Relaxed surfaces of Nb3Ti8SbO26 (P2/m)

Miller indices refer to the conventional cell with roughly a = 12.4 Å, b = 7.6 Å, c = 10.5 Å, beta = 100.9°. A slab's termination, or an adsorbate's site, needn't be the most stable one. Unless it was free, the lattice is the bulk crystal's, which may come from another functional.

A (001) slab (6 Nb, 52 O, 2 Sb and 16 Ti atoms), relaxed in r2SCAN:
76
Lattice="7.5769 0 0 0 12.4346 0 0 0 23.4903" pbc="T T F"
O 0 8.155 7.341
O 1.897 5.954 7.499
O 5.68 5.954 7.499
O 3.788 8.229 7.465
O 1.899 1.956 7.59
O 5.678 1.956 7.59
O 0 4.318 7.607
O 1.89 10.446 7.608
O 5.687 10.446 7.608
O 3.788 4.303 7.655
O 0 12.072 7.689
O 3.788 12.096 7.711
Sb 0 6.295 7.86
Ti 1.947 3.717 8.05
Ti 5.63 3.717 8.05
Nb 3.788 6.441 8
Nb 0 10.033 7.992
Ti 3.788 10.108 8.022
Ti 1.909 0.158 8.092
Ti 5.668 0.158 8.092
O 1.891 3.837 9.745
O 5.686 3.837 9.745
O 0 6.47 9.714
O 3.788 6.46 9.742
O 0 9.922 9.746
O 3.788 10.003 9.732
O 1.878 0.125 9.793
O 5.699 0.125 9.793
Nb 0 6.314 11.619
Ti 3.788 10.017 11.637
O 1.95 1.988 11.745
O 5.627 1.988 11.745
Ti 1.94 3.787 11.737
Ti 5.637 3.787 11.737
O 0 4.277 11.719
O 3.788 4.274 11.727
O 1.908 5.97 11.745
O 5.669 5.97 11.745
O 0 8.206 11.745
O 3.788 8.206 11.745
O 1.908 10.441 11.746
O 5.669 10.441 11.746
Ti 1.94 0.189 11.753
Ti 5.637 0.189 11.753
O 0 12.134 11.771
O 3.788 12.137 11.764
Ti 3.788 6.395 11.853
Nb 0 10.097 11.871
O 1.891 0.14 13.745
O 5.686 0.14 13.745
O 1.878 3.852 13.697
O 5.699 3.852 13.697
O 0 6.489 13.744
O 3.788 9.951 13.748
O 3.788 6.408 13.758
O 0 9.941 13.777
Ti 1.947 0.259 15.441
Ti 5.63 0.259 15.441
Ti 1.909 3.819 15.399
Ti 5.668 3.819 15.399
Ti 3.788 6.303 15.468
Nb 0 6.378 15.498
Nb 3.788 9.97 15.491
Sb 0 10.116 15.631
O 0 4.339 15.801
O 3.788 4.315 15.779
O 3.788 12.108 15.835
O 1.899 2.02 15.9
O 5.678 2.02 15.9
O 1.89 5.965 15.882
O 5.687 5.965 15.882
O 0 12.093 15.883
O 3.788 8.182 16.025
O 1.897 10.457 15.992
O 5.68 10.457 15.992
O 0 8.256 16.15

A (001) slab with H added as an adsorbate (1 H, 6 Nb, 52 O, 2 Sb and 16 Ti atoms, net moment 1 μB), relaxed in r2SCAN with the first 48 atoms held:
77
Lattice="7.5769 0 0 0 12.4346 0 0 0 23.4903" pbc="T T F"
O 0 8.155 6.091
O 1.897 5.954 6.249
O 5.68 5.954 6.249
O 3.788 8.229 6.215
O 1.899 1.956 6.34
O 5.678 1.956 6.34
O 0 4.318 6.357
O 3.788 4.303 6.405
O 1.89 10.446 6.358
O 5.687 10.446 6.358
O 0 12.072 6.439
O 3.788 12.096 6.461
Sb 0 6.295 6.61
Nb 3.788 6.441 6.75
Nb 0 10.033 6.742
Ti 1.909 0.158 6.842
Ti 5.668 0.158 6.842
Ti 1.947 3.717 6.8
Ti 5.63 3.717 6.8
Ti 3.788 10.108 6.772
O 1.878 0.125 8.543
O 5.699 0.125 8.543
O 1.891 3.837 8.495
O 5.686 3.837 8.495
O 0 6.47 8.464
O 3.788 6.46 8.492
O 0 9.922 8.496
O 3.788 10.003 8.482
Nb 0 6.314 10.369
Ti 3.788 10.017 10.387
Ti 1.94 0.189 10.503
Ti 5.637 0.189 10.503
O 1.95 1.988 10.495
O 5.627 1.988 10.495
Ti 1.94 3.787 10.487
Ti 5.637 3.787 10.487
O 0 4.277 10.469
O 3.788 4.274 10.477
O 1.908 5.97 10.495
O 5.669 5.97 10.495
O 0 8.206 10.495
O 3.788 8.206 10.495
O 1.908 10.441 10.496
O 5.669 10.441 10.496
O 0 12.134 10.521
O 3.788 12.137 10.514
Ti 3.788 6.395 10.603
Nb 0 10.097 10.621
O 1.903 0.203 12.487
O 5.68 0.185 12.472
O 1.89 3.817 12.471
O 5.697 3.828 12.456
O 3.8 6.392 12.511
O 7.553 6.442 12.454
O 3.807 9.977 12.45
O 7.56 9.972 12.567
Ti 1.932 0.145 14.167
Ti 5.652 0.263 14.169
Ti 5.662 3.79 14.159
Ti 1.926 3.921 14.157
Ti 3.801 6.322 14.215
Nb 7.54 6.319 14.213
Nb 3.796 9.987 14.193
Sb 7.55 10.09 14.483
O 3.773 4.245 14.554
O 0.001 4.283 14.604
O 1.9 5.898 14.57
O 5.655 5.896 14.623
O 1.97 10.566 14.621
O 0.004 12.185 14.586
O 3.769 12.246 14.559
O 5.754 2.023 14.706
O 3.782 8.176 14.733
O 5.583 10.575 14.685
O 1.624 2.028 14.846
O 7.571 8.073 14.87
H 0.706 2.036 15.164

A (001) slab with H added as an adsorbate (1 H, 6 Nb, 52 O, 2 Sb and 16 Ti atoms, net moment 1 μB), relaxed in r2SCAN with the first 48 atoms held:
77
Lattice="7.5769 0 0 0 12.4346 0 0 0 23.4903" pbc="T T F"
O 0 8.155 6.091
O 1.897 5.954 6.249
O 5.68 5.954 6.249
O 3.788 8.229 6.215
O 1.899 1.956 6.34
O 5.678 1.956 6.34
O 0 4.318 6.357
O 3.788 4.303 6.405
O 1.89 10.446 6.358
O 5.687 10.446 6.358
O 0 12.072 6.439
O 3.788 12.096 6.461
Sb 0 6.295 6.61
Nb 3.788 6.441 6.75
Nb 0 10.033 6.742
Ti 1.909 0.158 6.842
Ti 5.668 0.158 6.842
Ti 1.947 3.717 6.8
Ti 5.63 3.717 6.8
Ti 3.788 10.108 6.772
O 1.878 0.125 8.543
O 5.699 0.125 8.543
O 1.891 3.837 8.495
O 5.686 3.837 8.495
O 0 6.47 8.464
O 3.788 6.46 8.492
O 0 9.922 8.496
O 3.788 10.003 8.482
Nb 0 6.314 10.369
Ti 3.788 10.017 10.387
Ti 1.94 0.189 10.503
Ti 5.637 0.189 10.503
O 1.95 1.988 10.495
O 5.627 1.988 10.495
Ti 1.94 3.787 10.487
Ti 5.637 3.787 10.487
O 0 4.277 10.469
O 3.788 4.274 10.477
O 1.908 5.97 10.495
O 5.669 5.97 10.495
O 0 8.206 10.495
O 3.788 8.206 10.495
O 1.908 10.441 10.496
O 5.669 10.441 10.496
O 0 12.134 10.521
O 3.788 12.137 10.514
Ti 3.788 6.395 10.603
Nb 0 10.097 10.621
O 3.815 9.97 12.45
O 1.888 0.209 12.488
O 5.685 0.186 12.474
O 1.873 3.813 12.471
O 5.698 3.828 12.456
O 3.808 6.397 12.512
O 7.556 6.437 12.454
O 7.566 9.975 12.564
Ti 1.928 0.138 14.167
Ti 5.656 0.257 14.17
Ti 5.659 3.792 14.159
Ti 1.916 3.921 14.156
Ti 3.811 6.325 14.218
Nb 7.552 6.318 14.212
Nb 3.809 9.988 14.194
Sb 7.563 10.089 14.478
O 0.017 4.247 14.584
O 3.785 4.295 14.563
O 1.903 5.902 14.572
O 5.678 5.894 14.628
O 1.973 10.558 14.617
O 0.021 12.217 14.581
O 3.785 12.18 14.567
O 5.583 2.022 14.709
O 5.61 10.568 14.68
O 3.796 8.177 14.751
O 2.183 2.026 14.854
O 0.002 8.079 14.851
H 3.09 2.03 15.202

A (001) slab (6 Nb, 52 O, 2 Sb and 16 Ti atoms), relaxed in HSE06+D4 with the first 48 atoms held:
76
Lattice="7.5769 0 0 0 12.4346 0 0 0 23.4903" pbc="T T F"
O 0 8.155 6.091
O 1.897 5.954 6.249
O 5.68 5.954 6.249
O 3.788 8.229 6.215
O 1.899 1.956 6.34
O 5.678 1.956 6.34
O 0 4.318 6.357
O 3.788 4.303 6.405
O 1.89 10.446 6.358
O 5.687 10.446 6.358
O 0 12.072 6.439
O 3.788 12.096 6.461
Sb 0 6.295 6.61
Nb 3.788 6.441 6.75
Nb 0 10.033 6.742
Ti 1.909 0.158 6.842
Ti 5.668 0.158 6.842
Ti 1.947 3.717 6.8
Ti 5.63 3.717 6.8
Ti 3.788 10.108 6.772
O 1.878 0.125 8.543
O 5.699 0.125 8.543
O 1.891 3.837 8.495
O 5.686 3.837 8.495
O 0 6.47 8.464
O 3.788 6.46 8.492
O 0 9.922 8.496
O 3.788 10.003 8.482
Nb 0 6.314 10.369
Ti 3.788 10.017 10.387
Ti 1.94 0.189 10.503
Ti 5.637 0.189 10.503
O 1.95 1.988 10.495
O 5.627 1.988 10.495
Ti 1.94 3.787 10.487
Ti 5.637 3.787 10.487
O 0 4.277 10.469
O 3.788 4.274 10.477
O 1.908 5.97 10.495
O 5.669 5.97 10.495
O 0 8.206 10.495
O 3.788 8.206 10.495
O 1.908 10.441 10.496
O 5.669 10.441 10.496
O 0 12.134 10.521
O 3.788 12.137 10.514
Ti 3.788 6.395 10.603
Nb 0 10.097 10.621
O 1.88 3.852 12.434
O 5.697 3.852 12.434
O 1.889 0.139 12.482
O 5.688 0.139 12.482
O 3.788 6.409 12.494
O 0 6.488 12.477
O 0 9.942 12.503
O 3.788 9.952 12.483
Ti 1.91 3.818 14.117
Ti 5.667 3.818 14.117
Ti 1.95 0.263 14.159
Ti 5.627 0.263 14.159
Ti 3.788 6.302 14.186
Nb 0 6.374 14.214
Nb 3.788 9.969 14.209
Sb 0 10.114 14.347
O 0 4.345 14.51
O 3.788 4.327 14.49
O 3.788 12.103 14.544
O 1.903 2.02 14.601
O 5.673 2.02 14.601
O 1.886 5.964 14.586
O 5.691 5.964 14.586
O 0 12.081 14.6
O 3.788 8.187 14.725
O 1.896 10.448 14.695
O 5.681 10.448 14.695
O 0 8.254 14.848

A (001) slab with H added as an adsorbate (1 H, 6 Nb, 52 O, 2 Sb and 16 Ti atoms, net moment 1 μB), relaxed in HSE06+D4 with the first 48 atoms held:
77
Lattice="7.5769 0 0 0 12.4346 0 0 0 23.4903" pbc="T T F"
O 0 8.155 6.091
O 1.897 5.954 6.249
O 5.68 5.954 6.249
O 3.788 8.229 6.215
O 1.899 1.956 6.34
O 5.678 1.956 6.34
O 0 4.318 6.357
O 3.788 4.303 6.405
O 1.89 10.446 6.358
O 5.687 10.446 6.358
O 0 12.072 6.439
O 3.788 12.096 6.461
Sb 0 6.295 6.61
Nb 3.788 6.441 6.75
Nb 0 10.033 6.742
Ti 1.909 0.158 6.842
Ti 5.668 0.158 6.842
Ti 1.947 3.717 6.8
Ti 5.63 3.717 6.8
Ti 3.788 10.108 6.772
O 1.878 0.125 8.543
O 5.699 0.125 8.543
O 1.891 3.837 8.495
O 5.686 3.837 8.495
O 0 6.47 8.464
O 3.788 6.46 8.492
O 0 9.922 8.496
O 3.788 10.003 8.482
Nb 0 6.314 10.369
Ti 3.788 10.017 10.387
Ti 1.94 0.189 10.503
Ti 5.637 0.189 10.503
O 1.95 1.988 10.495
O 5.627 1.988 10.495
Ti 1.94 3.787 10.487
Ti 5.637 3.787 10.487
O 0 4.277 10.469
O 3.788 4.274 10.477
O 1.908 5.97 10.495
O 5.669 5.97 10.495
O 0 8.206 10.495
O 3.788 8.206 10.495
O 1.908 10.441 10.496
O 5.669 10.441 10.496
O 0 12.134 10.521
O 3.788 12.137 10.514
Ti 3.788 6.395 10.603
Nb 0 10.097 10.621
O 5.696 3.83 12.441
O 7.553 6.437 12.435
O 3.806 9.976 12.436
O 1.904 0.201 12.474
O 5.682 0.185 12.459
O 1.89 3.82 12.457
O 3.8 6.394 12.497
O 7.561 9.974 12.543
Ti 1.938 0.138 14.136
Ti 5.65 0.264 14.137
Ti 5.659 3.793 14.127
Ti 1.924 3.929 14.125
Ti 3.801 6.321 14.182
Nb 7.538 6.318 14.18
Nb 3.796 9.986 14.163
Sb 7.549 10.093 14.448
O 3.771 4.263 14.514
O 1.896 5.897 14.525
O 3.769 12.238 14.518
O 0 4.29 14.563
O 5.657 5.895 14.575
O 1.974 10.566 14.577
O 5.582 10.573 14.637
O 0.004 12.177 14.551
O 5.744 2.025 14.653
O 3.782 8.183 14.685
O 1.634 2.027 14.796
O 7.564 8.067 14.813
H 0.72 2.033 15.116
